Relaxed point defects in Sc2Si2Te3S3 (P1)

Each is one defect in a periodic cell, named by the atoms that it adds and removes. Nearby atoms may have rearranged, and its site needn't be the most stable one. Unless it was free, the lattice is the bulk crystal's, which may come from another functional.

Si in place of one Te atom (S15Sc10Si11Te14, charge +2), loosely relaxed in r2SCAN+rVV10:
50
Lattice="-6.6831 4.2333 -7.0063 -0.0143 11.3855 -0.0001 9.863 -1.4602 -7.0058" pbc="T T T"
Si 3.143 2.687 -12.941
S 2.047 12.228 -12.523
S 2.284 4.584 -12.251
Te 1.929 8.438 -12.177
Te 4.27 12.129 -9.268
Te 7.678 6.073 -9.169
Te 0.933 2.312 -9.124
Te 0.979 6.306 -9.091
Te -2.262 7.96 -9.137
Te 4.39 8.03 -9.072
Te -2.309 11.874 -9.05
S -2.468 4.236 -8.653
S 3.984 4.434 -8.66
S 0.992 10.033 -8.662
Si 6.106 4.277 -8.453
S 7.515 9.858 -8.483
Si -0.33 4.31 -8.334
Si -3.606 9.881 -8.291
Si 3.115 10.005 -8.283
Si 6.343 1.963 -8.181
Sc 3.102 2.454 -7.163
Sc -3.312 6.145 -7.123
Sc -0.077 8.114 -7.09
Sc -0.05 11.881 -7.07
Sc 3.173 6.285 -7.04
Sc 6.592 7.872 -7.03
Sc -6.634 11.789 -7.04
Sc -3.336 13.681 -7.039
Sc -6.511 7.985 -6.827
Sc 6.948 0.029 -6.577
Si 6.348 4.314 -6.186
Si -0.262 4.288 -6.077
S 5.402 2.258 -5.971
Si -3.514 9.941 -6.031
Si 3.045 10.042 -6.026
S -1.204 2.403 -5.567
S -1.233 6.165 -5.597
S 2.029 8.176 -5.591
S 2.09 11.912 -5.566
S 5.342 6.07 -5.513
S -4.435 8.036 -5.484
S -4.544 11.776 -5.536
Te 2.063 4.329 -5.157
Te -4.367 4.232 -5.122
Te -1.192 10.011 -5.136
Te 5.323 9.769 -5.034
Te 0.903 2.068 -2.015
Te 1.082 9.39 -2.031
S 0.914 5.599 -1.52
Si -0.194 11.365 -1.195

Si in place of one Te atom (S15Sc10Si11Te14, charge +4), loosely relaxed in r2SCAN+rVV10:
50
Lattice="-6.6831 4.2333 -7.0063 -0.0143 11.3855 -0.0001 9.863 -1.4602 -7.0058" pbc="T T T"
S 2.038 4.61 -12.592
S 2.029 12.301 -12.583
Te 2.025 8.45 -12.067
Te 1.099 2.278 -9.008
Te 7.608 2.258 -9.028
Te 7.625 6.215 -8.974
Te 1.071 6.262 -8.979
Te 4.348 11.936 -8.97
Te -2.296 7.932 -8.912
Te 4.37 7.952 -8.946
Te -2.288 11.964 -8.938
S 4.193 4.232 -8.531
S 0.871 9.92 -8.477
S -2.328 4.258 -8.397
S 7.608 9.864 -8.282
Si 6.309 4.228 -8.185
Si -0.16 4.255 -8.168
Si 3.043 9.939 -8.197
Si -3.559 9.953 -8.163
Si -5.313 4.263 -7.419
Sc 9.821 2.348 -7.024
Sc 9.811 6.088 -6.993
Sc 0.059 11.899 -7.001
Sc 6.474 0.616 -6.876
Sc 3.262 2.357 -6.931
Sc 3.279 6.124 -6.946
Sc 0.053 7.997 -6.925
Sc -3.19 13.717 -6.871
Sc -3.17 6.176 -6.849
Sc 6.453 7.84 -6.817
Si 9.063 9.914 -6.57
Si 6.355 4.215 -5.919
Si -0.157 4.28 -5.903
Si 3.073 9.924 -5.94
Si -3.701 9.986 -5.892
S -4.588 8.036 -5.493
S -4.624 11.889 -5.471
S -1.164 2.4 -5.413
S 5.352 2.373 -5.383
S 5.355 6.043 -5.352
S -1.177 6.13 -5.363
S 2.093 8.052 -5.418
S 2.08 11.79 -5.443
Te 2.138 4.273 -4.977
Te 5.408 9.954 -5.042
Te -1.306 10.091 -4.972
Si -0.555 11.189 -2.645
Te 1.033 1.848 -2.248
Te 1.182 9.398 -2.1
S 0.99 5.688 -1.519

Si in place of one Te atom (S15Sc10Si11Te14, charge +6), relaxed in r2SCAN+rVV10:
50
Lattice="-6.6831 4.2333 -7.0063 -0.0143 11.3855 -0.0001 9.863 -1.4602 -7.0058" pbc="T T T"
Sc 3.189 6.685 -13.775
Si 2.919 2.852 -13.078
S 1.922 12.377 -12.565
S 2.075 4.705 -12.358
Te 1.881 8.609 -12.08
Si 5.243 10.217 -9.854
Te 4.339 7.835 -9.322
Te 0.875 6.321 -9.151
Te 1.024 2.252 -9.114
Te 7.581 6.284 -9.058
Te -2.863 7.7 -9.071
Te 7.468 2.12 -9.007
Te -2.375 11.818 -9.037
S 4.15 4.205 -8.676
S 0.894 9.979 -8.745
S -2.445 4.269 -8.539
Si 3.005 9.855 -8.483
S 7.285 10.047 -8.549
Si -0.271 4.262 -8.312
Si 6.289 4.281 -8.304
Si -3.739 9.934 -8.142
Sc 3.211 6.124 -7.11
Sc -0.073 11.872 -7.087
Sc -3.302 13.774 -7.063
Sc 3.14 2.481 -6.994
Sc 9.732 6.265 -7
Sc 0.045 8.074 -7.018
Sc 6.476 7.987 -6.929
Sc 6.681 0.56 -6.685
Sc -3.238 6.068 -6.708
Si 3.168 10.097 -6.173
Si -0.252 4.255 -6.051
Si 6.267 4.273 -6.04
Si -3.496 9.755 -5.862
S 2.202 8.186 -5.753
S 5.254 6.13 -5.558
S 2.098 11.862 -5.637
S -1.215 2.379 -5.55
S 5.269 2.401 -5.542
S -1.116 6.162 -5.452
S -4.531 7.927 -5.365
Te -4.641 4.112 -5.11
Te 2.079 4.366 -5.147
Te -1.134 9.918 -5.115
S -4.479 11.632 -5.12
Te 5.363 9.958 -5.045
Te 0.732 2.421 -2.184
Te 1.09 9.472 -2.049
S 0.81 5.777 -1.404
Si -0.224 11.491 -1.388

Si in place of one Te atom (S15Sc10Si11Te14, charge -2), relaxed in r2SCAN+rVV10:
50
Lattice="-6.6831 4.2333 -7.0063 -0.0143 11.3855 -0.0001 9.863 -1.4602 -7.0058" pbc="T T T"
Sc 3.161 6.526 -13.994
Sc 3.174 10.436 -14.005
Si 3.169 2.792 -12.94
S 1.969 4.651 -12.592
S 1.962 12.311 -12.588
Te 1.956 8.496 -12.141
Te 7.622 2.272 -9.088
Te 4.309 7.986 -9.05
Te 4.29 11.962 -9.095
Te 0.999 2.283 -9.042
Te 0.994 6.236 -9.042
Te 7.611 6.239 -9.041
Te -2.329 7.964 -8.982
Te -2.346 11.941 -8.995
S 4.167 4.249 -8.618
S -2.448 4.257 -8.573
S 0.851 9.945 -8.589
S 7.478 9.925 -8.573
Si 6.304 4.242 -8.313
Si -0.333 4.259 -8.267
Si 2.986 9.978 -8.306
Si -3.639 9.948 -8.242
Sc 6.58 0.452 -7.076
Sc 3.232 6.173 -7.068
Sc 3.23 2.337 -7.042
Sc -0.128 8.021 -7.017
Sc 6.558 8.047 -7.02
Sc -0.127 11.872 -7.042
Sc -3.447 6.06 -6.903
Sc -3.47 13.829 -6.907
Si 6.324 4.247 -6.052
Si -0.274 4.252 -6.008
Si -3.634 9.94 -5.982
Si 3.016 9.961 -6.049
S 5.353 2.371 -5.571
S 5.34 6.109 -5.554
S 2.042 8.081 -5.577
S -1.219 2.368 -5.526
S -1.219 6.122 -5.496
S -4.594 8.054 -5.491
S -4.593 11.813 -5.474
S 2.03 11.818 -5.547
Si -4.543 4.26 -5.298
Te 2.079 4.275 -5.155
Te -1.272 9.967 -5.118
Te 5.34 9.97 -5.148
Te 1.059 2.01 -2.017
Te 1.059 9.42 -2.021
S 0.911 5.709 -1.544
Si -0.231 11.403 -1.186

Si in place of one Te atom (S15Sc10Si11Te14, charge +5, atomic moments summing to 0.6 μB), relaxed in r2SCAN+rVV10:
50
Lattice="-6.6831 4.2333 -7.0063 -0.0143 11.3855 -0.0001 9.863 -1.4602 -7.0058" pbc="T T T"
S 2.039 4.614 -12.572
S 2.035 12.308 -12.566
Te 2.036 8.438 -12.077
Te 4.153 12.048 -9.065
Te 1.111 2.192 -9.032
Te 7.523 2.19 -9.032
Te 7.6 6.185 -8.968
Te 1.099 6.263 -9.007
Te 4.419 7.996 -8.98
Te -2.287 7.905 -8.914
Te -2.305 11.954 -8.942
S 4.158 4.22 -8.494
S 0.852 9.923 -8.512
S -2.277 4.237 -8.416
S 7.608 9.883 -8.257
Si 6.284 4.206 -8.183
Si -0.106 4.259 -8.177
Si -3.552 9.927 -8.152
Si 3.018 9.934 -8.235
Si -5.3 4.27 -7.414
Sc 9.811 6.1 -6.993
Sc 3.284 6.161 -6.961
Sc 0.066 7.983 -6.959
Sc 0.044 11.863 -6.986
Sc -3.152 6.162 -6.852
Sc -3.168 13.72 -6.868
Sc 6.502 0.622 -6.805
Sc 3.263 2.399 -6.802
Sc 6.481 7.843 -6.825
Si 9.078 9.915 -6.553
Si 3.079 9.958 -5.969
Si 6.364 4.235 -5.916
Si -0.13 4.262 -5.907
Si -3.714 9.979 -5.882
S -4.595 8.014 -5.498
S 2.112 8.084 -5.454
S -4.623 11.888 -5.46
S -1.137 2.391 -5.412
S -1.151 6.113 -5.383
S 5.359 6.064 -5.363
S 2.072 11.805 -5.437
S 5.368 2.387 -5.346
Te 5.408 9.95 -5.057
Te -1.319 10.065 -4.964
Te 2.154 4.321 -4.936
Si -0.575 11.186 -2.663
Te 1.005 1.839 -2.244
Te 1.174 9.414 -2.087
S 0.991 5.684 -1.508
Sc -0.023 3.803 -0.022

Si in place of one Te atom (S15Sc10Si11Te14, charge +3, atomic moments summing to 0.6 μB), loosely relaxed in r2SCAN+rVV10:
50
Lattice="-6.6831 4.2333 -7.0063 -0.0143 11.3855 -0.0001 9.863 -1.4602 -7.0058" pbc="T T T"
Sc 3.146 6.601 -13.984
S 2.016 12.299 -12.554
S 2.011 4.632 -12.547
Te 2.026 8.493 -12.049
Te 1.096 2.248 -8.989
Te 7.626 2.247 -9.009
Te 1.073 6.238 -8.968
Te 7.615 6.22 -8.967
Te -2.285 11.949 -8.978
Te 4.345 11.929 -8.969
Te -2.232 7.973 -8.935
Te 4.373 7.951 -8.936
S 4.2 4.22 -8.515
S -2.317 4.251 -8.475
S 0.895 9.905 -8.481
Si -0.171 4.232 -8.176
Si 6.322 4.222 -8.181
Si 3.049 9.934 -8.175
S 7.645 9.892 -8.238
Si -3.584 9.953 -8.208
Si -5.318 4.254 -7.333
Sc 9.824 6.115 -7.002
Sc 0.017 11.849 -6.998
Sc -3.217 13.72 -6.952
Sc 6.483 0.584 -6.881
Sc 3.256 2.341 -6.92
Sc 3.272 6.116 -6.94
Sc -3.199 6.183 -6.942
Sc 0.038 7.983 -6.916
Sc 6.468 7.861 -6.823
Si 9.061 9.931 -6.523
Si -0.195 4.246 -5.912
Si 6.36 4.216 -5.916
Si 3.056 9.92 -5.915
Si -3.677 9.962 -5.948
S -4.567 8.031 -5.504
S -4.598 11.871 -5.503
S -1.203 2.366 -5.437
S 5.361 2.37 -5.389
S 5.351 6.046 -5.364
S -1.217 6.094 -5.391
S 2.092 8.039 -5.406
S 2.053 11.781 -5.417
Te -1.314 9.964 -5.059
Te 2.107 4.249 -4.979
Te 5.396 9.946 -5.035
Si -0.518 11.364 -2.736
Te 1.148 9.461 -2.074
Te 1.184 1.981 -2.025
S 0.961 5.704 -1.548

Si in place of one Te atom (S15Sc10Si11Te14, charge -1, atomic moments summing to 0.4 μB), loosely relaxed in r2SCAN+rVV10:
50
Lattice="-6.6831 4.2333 -7.0063 -0.0143 11.3855 -0.0001 9.863 -1.4602 -7.0058" pbc="T T T"
Sc 3.168 6.54 -13.989
Sc 3.183 10.432 -13.991
Si 3.039 2.79 -12.888
S 1.931 4.656 -12.537
S 1.926 12.302 -12.532
Te 1.958 8.501 -12.128
Te 1.008 2.288 -9.05
Te 7.621 2.276 -9.081
Te 4.317 7.981 -9.062
Te 4.295 11.957 -9.096
Te 0.992 6.237 -9.044
Te 7.627 6.254 -9.036
Te -2.315 7.968 -9.01
Te -2.336 11.925 -9.02
S -2.437 4.248 -8.587
S 4.18 4.255 -8.628
S 0.854 9.943 -8.599
S 7.491 9.939 -8.568
Si -0.321 4.256 -8.267
Si 6.315 4.256 -8.305
Si 2.99 9.967 -8.309
Si -3.631 9.942 -8.24
Sc 6.557 0.466 -7.066
Sc 3.233 6.17 -7.068
Sc 3.232 2.346 -7.044
Sc -3.404 6.11 -6.957
Sc -0.103 8.033 -7.013
Sc 6.539 8.045 -7.019
Sc -0.098 11.86 -7.046
Sc -3.414 13.771 -6.948
Si -0.276 4.25 -6.009
Si 6.324 4.251 -6.045
Si -3.616 9.937 -5.981
Si 3.013 9.959 -6.05
S 5.347 2.376 -5.565
S 5.336 6.113 -5.55
S 2.05 8.077 -5.568
S -1.22 2.367 -5.517
S -1.236 6.116 -5.495
S -4.579 8.048 -5.498
S -4.577 11.813 -5.479
S 2.033 11.821 -5.548
Si -4.603 4.242 -5.421
Te 2.07 4.271 -5.142
Te -1.261 9.967 -5.114
Te 5.331 9.973 -5.147
Te 1.043 2.003 -2.016
Te 1.052 9.429 -2.009
S 0.915 5.708 -1.531
Si -0.235 11.405 -1.156

Si in place of one S atom (S14Sc10Si11Te15, charge +2), loosely relaxed in r2SCAN+rVV10:
50
Lattice="-6.6831 4.2333 -7.0063 -0.0143 11.3855 -0.0001 9.863 -1.4602 -7.0058" pbc="T T T"
Si 2.998 2.837 -13.077
S 1.914 4.65 -12.587
S 2.038 12.33 -12.581
Te 2.123 8.655 -12.136
Si 4.486 7.189 -11.605
Te 1.048 2.189 -9.053
Te 7.606 2.192 -9.125
Te 7.631 6.188 -9.112
Te 4.302 11.918 -9.112
Te 1.021 6.234 -9.038
Te 4.34 7.934 -9.048
Te -2.336 8.025 -8.905
Te -2.393 11.807 -8.873
S -2.337 4.151 -8.745
S 4.226 4.199 -8.565
S 0.814 9.904 -8.612
S 7.512 9.887 -8.641
Si 2.93 9.981 -8.363
Si -0.209 4.194 -8.305
Si 6.367 4.197 -8.299
Si -3.717 9.881 -7.908
Sc -3.22 5.925 -7.255
Sc 6.517 0.362 -7.094
Sc 9.674 2.291 -7.105
Sc 3.25 2.266 -7.009
Sc 3.237 6.049 -7.005
Sc -0.093 8.004 -6.971
Sc 6.657 7.973 -7.039
Sc -0.088 11.819 -6.99
Sc -3.345 13.773 -7.023
Si 3.06 9.846 -6.09
Si 6.334 4.145 -6.032
Si -0.237 4.207 -6.04
S -1.258 6.06 -5.56
S 2.085 7.995 -5.569
Si -3.781 10.179 -5.594
S 2.093 11.709 -5.561
S 5.41 2.292 -5.505
S -1.227 2.359 -5.525
S 5.441 6.047 -5.529
S -4.626 12.164 -5.504
Te -4.542 4.458 -5.17
Te 5.379 9.832 -5.181
Te 2.088 4.201 -5.105
Te -1.311 9.951 -5.048
Te 1.158 9.471 -2.133
Te 1.111 2.055 -2.023
S 0.902 5.669 -1.512
Si -0.21 11.404 -1.324
Sc 0.075 7.724 -0.142

Si in place of one S atom (S14Sc10Si11Te15, charge +4), loosely relaxed in r2SCAN+rVV10:
50
Lattice="-6.6831 4.2333 -7.0063 -0.0143 11.3855 -0.0001 9.863 -1.4602 -7.0058" pbc="T T T"
Sc 3.286 6.574 -13.863
Si 2.773 2.776 -12.972
S 1.879 12.275 -12.475
S 1.945 4.682 -12.412
Te 1.874 8.507 -12.17
Si 5.188 2.831 -9.654
Te 7.67 6.385 -9.179
Te -2.309 7.964 -9.074
Te 4.259 8.007 -9.061
Te -2.349 11.926 -9.088
Te 1.13 2.333 -8.991
Te 1.051 6.257 -8.982
Te 4.359 11.866 -8.917
S 0.728 9.968 -8.654
S 7.489 9.99 -8.55
S -2.438 4.239 -8.541
Si 6.612 4.325 -8.43
Si -3.63 9.934 -8.251
Si -0.292 4.277 -8.237
Si 2.771 9.824 -8.223
Sc -3.3 6.22 -7.051
Sc -0.155 11.886 -7.055
Sc -0.189 8.08 -6.993
Sc 6.502 8.076 -7.035
Sc -6.689 11.859 -7.001
Sc -3.345 13.64 -7.018
Sc 6.6 0.474 -6.949
Sc 3.077 2.197 -6.781
Sc 3.057 6.422 -6.849
Si 6.266 4.265 -6.162
Si -0.286 4.273 -5.984
Si -3.588 9.973 -5.987
Si 2.97 10.029 -5.955
S 5.306 6.118 -5.672
S 5.335 2.412 -5.633
S -1.258 2.384 -5.511
S -1.278 6.137 -5.475
S -4.509 8.071 -5.452
S -4.598 11.821 -5.489
S 1.943 8.18 -5.445
S 1.919 11.822 -5.403
Te -4.659 4.26 -5.206
Te 2.066 4.317 -5.097
Te -1.263 10.027 -5.096
Te 5.303 9.987 -5.107
Te -2.118 3.652 -2.237
Te 1.069 2.033 -1.954
Te 1.081 9.449 -1.981
S 0.898 5.674 -1.503
Si -0.233 11.419 -1.217

Si in place of one S atom (S14Sc10Si11Te15, charge -2), relaxed in r2SCAN+rVV10:
50
Lattice="-6.6831 4.2333 -7.0063 -0.0143 11.3855 -0.0001 9.863 -1.4602 -7.0058" pbc="T T T"
Sc 3.171 6.597 -13.996
Si 2.949 2.788 -13.029
S 1.971 4.648 -12.532
S 1.972 12.298 -12.549
Te 1.897 8.504 -12.267
Te 7.732 2.236 -9.054
Te 4.304 7.9 -9.065
Te 0.965 2.242 -9.03
Te 7.719 6.25 -9.04
Te 0.94 6.269 -9.042
Te -2.287 7.96 -9.035
Te -2.301 11.908 -9.037
Te 4.272 11.951 -9.035
S -2.435 4.227 -8.563
Si 4.031 4.206 -8.605
Si 6.269 4.235 -8.569
S 0.878 9.919 -8.586
S 7.483 9.926 -8.606
Si -0.302 4.249 -8.261
Si -3.613 9.933 -8.256
Si 3.03 9.912 -8.3
Sc 6.537 0.484 -7.076
Sc 6.523 7.99 -7.052
Sc 3.2 2.316 -6.971
Sc 3.202 6.149 -7.017
Sc -3.38 6.152 -7.032
Sc -0.066 8.02 -7.012
Sc -6.681 11.832 -7.011
Sc -0.06 11.841 -7.044
Sc -3.384 13.691 -6.996
Si 6.14 4.234 -6.302
Si -0.275 4.241 -5.997
Si -3.583 9.931 -5.996
Si 3.003 9.917 -6.032
S 5.378 2.334 -5.574
S 5.359 6.122 -5.573
S -1.253 2.356 -5.534
S -1.267 6.109 -5.523
S -4.544 8.043 -5.527
S 2.032 8.068 -5.5
S 2.02 11.748 -5.478
S -4.556 11.795 -5.493
Te 5.357 9.942 -5.166
Te -4.576 4.253 -5.133
Te 2.029 4.255 -5.075
Te -1.252 9.955 -5.132
Te 1.098 1.991 -2.014
Te 1.109 9.435 -2.009
S 0.949 5.702 -1.577
Si -0.248 11.399 -1.273

Si in place of one S atom (S14Sc10Si11Te15, charge +1, atomic moments summing to 0.4 μB), loosely relaxed in r2SCAN+rVV10:
50
Lattice="-6.6831 4.2333 -7.0063 -0.0143 11.3855 -0.0001 9.863 -1.4602 -7.0058" pbc="T T T"
Sc 3.053 6.545 -13.898
Si 2.971 2.799 -13.015
S 1.907 4.607 -12.492
S 1.991 12.294 -12.543
Te 1.928 8.541 -12.104
Si 4.855 6.999 -11.658
Te 4.364 7.918 -9.171
Te 1.027 2.218 -9.103
Te 0.963 6.245 -9.094
Te 7.663 6.201 -9.08
Te 4.324 11.932 -9.129
Te 7.654 2.242 -9.03
Te -2.351 8.007 -8.914
Te -2.394 11.813 -8.896
S -2.378 4.15 -8.711
S 4.193 4.214 -8.663
S 0.83 9.92 -8.664
S 7.514 9.919 -8.613
Si 2.958 9.963 -8.446
Si -0.244 4.206 -8.32
Si 6.325 4.232 -8.307
Si -3.676 9.883 -7.889
Sc -3.249 5.928 -7.202
Sc 6.526 0.42 -7.057
Sc 3.244 2.3 -7.074
Sc 3.196 6.067 -7.116
Sc 6.616 7.991 -7.06
Sc -0.092 8.029 -7.013
Sc -0.069 11.842 -7.047
Sc -6.655 11.872 -7.003
Sc -3.365 13.74 -6.989
Si 3.063 9.857 -6.165
Si -0.243 4.22 -6.056
Si 6.283 4.247 -6.047
S 5.341 2.351 -5.566
S -1.25 6.08 -5.566
S 5.306 6.136 -5.614
S 2.081 8.014 -5.632
Si -3.636 10.121 -5.581
S 2.11 11.729 -5.636
S -1.211 2.366 -5.536
S -4.572 12.073 -5.455
Te 2.085 4.224 -5.151
Te 5.352 9.867 -5.195
Te -4.546 4.387 -5.139
Te -1.169 10.004 -5.067
Te 1.115 9.419 -2.026
Te 1.089 2.054 -1.945
S 0.923 5.656 -1.403
Si -0.218 11.396 -1.262

Si in place of one S atom (S14Sc10Si11Te15, charge +3, atomic moments summing to 0.5 μB), relaxed in r2SCAN+rVV10:
50
Lattice="-6.6831 4.2333 -7.0063 -0.0143 11.3855 -0.0001 9.863 -1.4602 -7.0058" pbc="T T T"
Sc 3.228 6.596 -13.883
Si 2.789 2.817 -12.953
S 1.902 12.297 -12.484
S 1.888 4.704 -12.445
Te 1.879 8.533 -12.164
Si 5.011 3.037 -9.491
Te 7.632 2.216 -9.211
Te 1.052 2.303 -9.06
Te 1.051 6.235 -8.959
Te 4.279 7.868 -9.037
Te -2.312 7.956 -9.05
Te 4.285 11.727 -9.025
Te -2.349 11.93 -9.05
S 0.763 9.899 -8.604
S 7.498 9.984 -8.567
S -2.455 4.249 -8.501
Si 6.622 4.45 -8.5
Si -0.303 4.262 -8.227
Si 2.849 9.775 -8.23
Si -3.634 9.934 -8.241
Sc -0.122 11.848 -7.066
Sc 6.532 0.46 -7.014
Sc 3.124 2.17 -6.991
Sc -3.325 6.228 -7.01
Sc -0.173 8.053 -6.967
Sc 6.515 8.069 -7.034
Sc -6.665 11.888 -6.989
Sc -3.336 13.66 -6.96
Sc 3.074 6.403 -6.805
Si 6.299 4.308 -6.229
Si -0.265 4.238 -5.975
Si 2.965 9.946 -5.968
Si -3.589 9.977 -5.979
S 5.334 2.445 -5.751
S 5.329 6.124 -5.627
S -1.23 2.356 -5.492
S -1.27 6.099 -5.462
S -4.543 8.087 -5.458
S -4.584 11.828 -5.467
S 1.98 11.812 -5.503
S 1.924 8.134 -5.365
Te 2.111 4.229 -5.152
Te -4.679 4.313 -5.09
Te -1.258 10.025 -5.1
Te 5.305 9.971 -5.116
Te -2.061 7.921 -2.163
Te 1.05 2.075 -1.962
Te 1.133 9.507 -1.94
S 0.9 5.694 -1.509
Si -0.229 11.456 -1.2

Si in place of one S atom (S14Sc10Si11Te15, charge -1, atomic moments summing to 0.4 μB), loosely relaxed in r2SCAN+rVV10:
50
Lattice="-6.6831 4.2333 -7.0063 -0.0143 11.3855 -0.0001 9.863 -1.4602 -7.0058" pbc="T T T"
Si 2.948 2.782 -13.032
S 1.967 12.29 -12.556
S 1.972 4.646 -12.539
Te 1.883 8.495 -12.253
Te 7.733 2.232 -9.08
Te 7.71 6.258 -9.07
Te 4.284 7.897 -9.05
Te 0.992 2.257 -9.033
Te 0.969 6.245 -9.039
Te -2.283 7.959 -9.037
Te -2.304 11.915 -9.04
Te 4.272 11.954 -9.024
S -2.432 4.231 -8.563
Si 4.043 4.215 -8.576
Si 6.295 4.237 -8.592
S 0.868 9.917 -8.588
S 7.482 9.927 -8.614
Si -0.299 4.246 -8.253
Si -3.611 9.932 -8.265
Si 3.019 9.918 -8.3
Sc 6.549 0.48 -7.082
Sc 6.527 7.997 -7.06
Sc -0.067 11.831 -7.052
Sc -3.373 6.155 -7.027
Sc 3.197 6.181 -6.964
Sc -0.08 8.025 -7.014
Sc -3.386 13.703 -6.999
Sc 3.2 2.286 -6.926
Si 6.199 4.239 -6.297
Si -0.274 4.238 -5.993
Si -3.594 9.932 -6.006
Si 3.003 9.92 -6.033
S 5.393 2.357 -5.574
S 5.373 6.105 -5.567
S -1.25 2.351 -5.541
S -1.267 6.103 -5.511
S -4.561 8.051 -5.528
S 2.013 8.076 -5.498
S 2.004 11.749 -5.481
S -4.577 11.795 -5.507
Te 5.355 9.947 -5.16
Te -4.579 4.25 -5.13
Te -1.265 9.956 -5.131
Te 2.022 4.256 -5.047
Te 1.101 1.984 -2.021
Te 1.105 9.432 -2.019
S 0.948 5.699 -1.582
Si -0.249 11.396 -1.276
Sc -0.009 3.808 -0.005
Sc -0.005 7.605 -0.026

Te in place of one Sc atom (S15Sc9Si10Te16, charge +1), loosely relaxed in r2SCAN+rVV10:
50
Lattice="-6.6831 4.2333 -7.0063 -0.0143 11.3855 -0.0001 9.863 -1.4602 -7.0058" pbc="T T T"
Si 2.987 2.776 -13.031
S 2.038 4.636 -12.505
S 1.995 12.287 -12.546
Te 1.983 8.478 -12.125
Te 7.679 2.317 -9.093
Te -2.281 7.964 -9.057
Te 4.222 11.947 -9.108
Te 1.017 2.27 -9.031
Te 1.008 6.24 -9.046
Te 7.617 6.196 -9.037
Te 4.345 7.959 -9.042
Te -2.295 11.927 -9.049
S 7.504 9.859 -8.673
S -2.437 4.242 -8.601
S 4.159 4.229 -8.588
S 0.871 9.937 -8.586
Si 6.281 4.236 -8.253
Si -0.304 4.259 -8.28
Si -3.599 9.94 -8.285
Si 2.994 9.903 -8.258
Te 6.491 0.392 -7.184
Sc -3.366 6.157 -7.062
Sc 3.199 2.368 -6.978
Sc 3.228 6.157 -7.034
Sc -6.655 8.034 -7
Sc -0.087 8.02 -7.01
Sc 6.54 7.969 -6.981
Sc -0.074 11.848 -7.025
Sc -3.379 13.719 -7.021
Si 6.327 4.221 -5.991
Si -0.292 4.251 -6.023
Si -3.574 9.946 -6.025
Si 3.014 9.932 -5.996
S -1.251 2.367 -5.539
S 5.293 2.393 -5.462
S -1.279 6.112 -5.525
S 5.35 6.092 -5.516
S -4.543 8.063 -5.543
S 2.036 8.057 -5.533
S -4.566 11.805 -5.527
S 2.048 11.803 -5.512
Te -4.546 4.267 -5.146
Te 2.032 4.284 -5.111
Te 5.339 9.886 -5.059
Te -1.25 9.958 -5.115
Te 1.069 2.014 -2.06
Te 1.08 9.404 -2.044
S 0.945 5.694 -1.577
Si -0.206 11.401 -1.281
Sc 0.01 7.6 -0.023

Te in place of one Sc atom (S15Sc9Si10Te16, charge -1), loosely relaxed in r2SCAN+rVV10:
50
Lattice="-6.6831 4.2333 -7.0063 -0.0143 11.3855 -0.0001 9.863 -1.4602 -7.0058" pbc="T T T"
Si 2.898 2.669 -12.883
S 2.083 12.05 -12.694
S 1.715 4.113 -11.976
Te 1.925 8.598 -12.02
Te 7.451 2.278 -9.181
Te 7.575 6.232 -9.114
Te -2.261 7.974 -9.084
Te 1.091 2.247 -8.959
Te 1.002 6.235 -9.026
Te 4.334 7.959 -9.025
Te -2.13 12.004 -9.01
Te 4.354 11.898 -8.949
S 4.149 4.241 -8.553
S -2.429 4.268 -8.591
S 0.884 9.948 -8.568
Si -3.58 10.039 -8.475
S 7.488 9.994 -8.518
Si -0.291 4.232 -8.277
Si 6.266 4.3 -8.261
Si 3.01 9.93 -8.225
Te 9.494 2.439 -7.155
Sc 3.274 2.289 -6.961
Sc -3.405 6.203 -7.049
Sc 3.21 6.165 -7.031
Sc -0.093 8.047 -7.032
Sc 6.58 8.03 -6.997
Sc -0.048 11.862 -6.97
Sc -3.407 13.714 -7.05
Sc 6.76 0.5 -6.86
Si -3.637 9.911 -6.196
Si -0.29 4.242 -6.021
Si 6.332 4.281 -5.987
Si 3.019 9.9 -5.97
S -4.621 11.758 -5.652
S -4.553 8.077 -5.593
S -1.271 2.377 -5.523
S 5.41 2.387 -5.496
S -1.277 6.111 -5.548
S 5.319 6.137 -5.53
S 2.013 8.035 -5.525
S 2.062 11.783 -5.461
Te 2.056 4.222 -5.163
Te -1.329 9.945 -5.185
Te -4.551 4.242 -5.149
Te 5.355 9.952 -5.119
S 1.22 6.164 -2.27
Te 1.018 2.066 -2.055
Te 1.023 9.517 -2.012
Si -0.247 11.484 -1.138
Sc 0.039 7.349 -0.269

Te in place of one Sc atom (S15Sc9Si10Te16, charge -3), loosely relaxed in r2SCAN+rVV10:
50
Lattice="-6.6831 4.2333 -7.0063 -0.0143 11.3855 -0.0001 9.863 -1.4602 -7.0058" pbc="T T T"
Si 2.89 2.666 -12.964
S 2.056 12.073 -12.665
S 1.807 4.193 -12.069
Te 1.872 8.757 -11.665
Te 7.421 2.253 -9.451
Te 7.597 6.234 -9.088
Te -2.213 7.959 -9.06
Te 1.083 2.236 -8.977
Te 1.002 6.218 -8.996
Te 4.355 7.966 -9.033
Te 4.357 11.899 -9.008
Te -2.14 11.953 -9.015
S -2.418 4.229 -8.587
S 4.158 4.249 -8.548
S 0.88 9.931 -8.487
S 7.517 10.001 -8.546
Si -3.56 9.975 -8.391
Si -0.298 4.207 -8.267
Si 6.311 4.23 -8.319
Si 3.023 9.936 -8.238
Sc -3.477 6.216 -7.06
Sc -3.432 13.672 -7.059
Sc 6.851 0.647 -6.955
Sc 3.304 2.294 -6.995
Te 8.918 2.801 -7.033
Sc 3.264 6.147 -7.037
Sc -0.075 8.009 -6.97
Sc 6.589 8.038 -7.017
Sc -0.029 11.856 -6.972
Si -3.592 9.846 -6.116
Si -0.272 4.231 -6.015
Si 6.481 4.22 -6.03
Si 3.073 9.911 -5.983
S 5.363 6.134 -5.637
S -4.601 11.705 -5.633
S -1.252 2.357 -5.54
S 5.411 2.388 -5.535
S -1.266 6.081 -5.538
S -4.432 8.025 -5.512
S 2.07 8.043 -5.519
S 2.108 11.796 -5.491
Te -4.575 4.205 -5.198
Te 2.081 4.216 -5.164
Te -1.257 9.973 -5.155
Te 5.414 10.01 -5.168
Te 1.105 2.001 -2.06
S 1.187 5.966 -2.096
Te 1.01 9.394 -1.95
Si -0.197 11.471 -1.209
Sc -0.055 7.201 -0.15
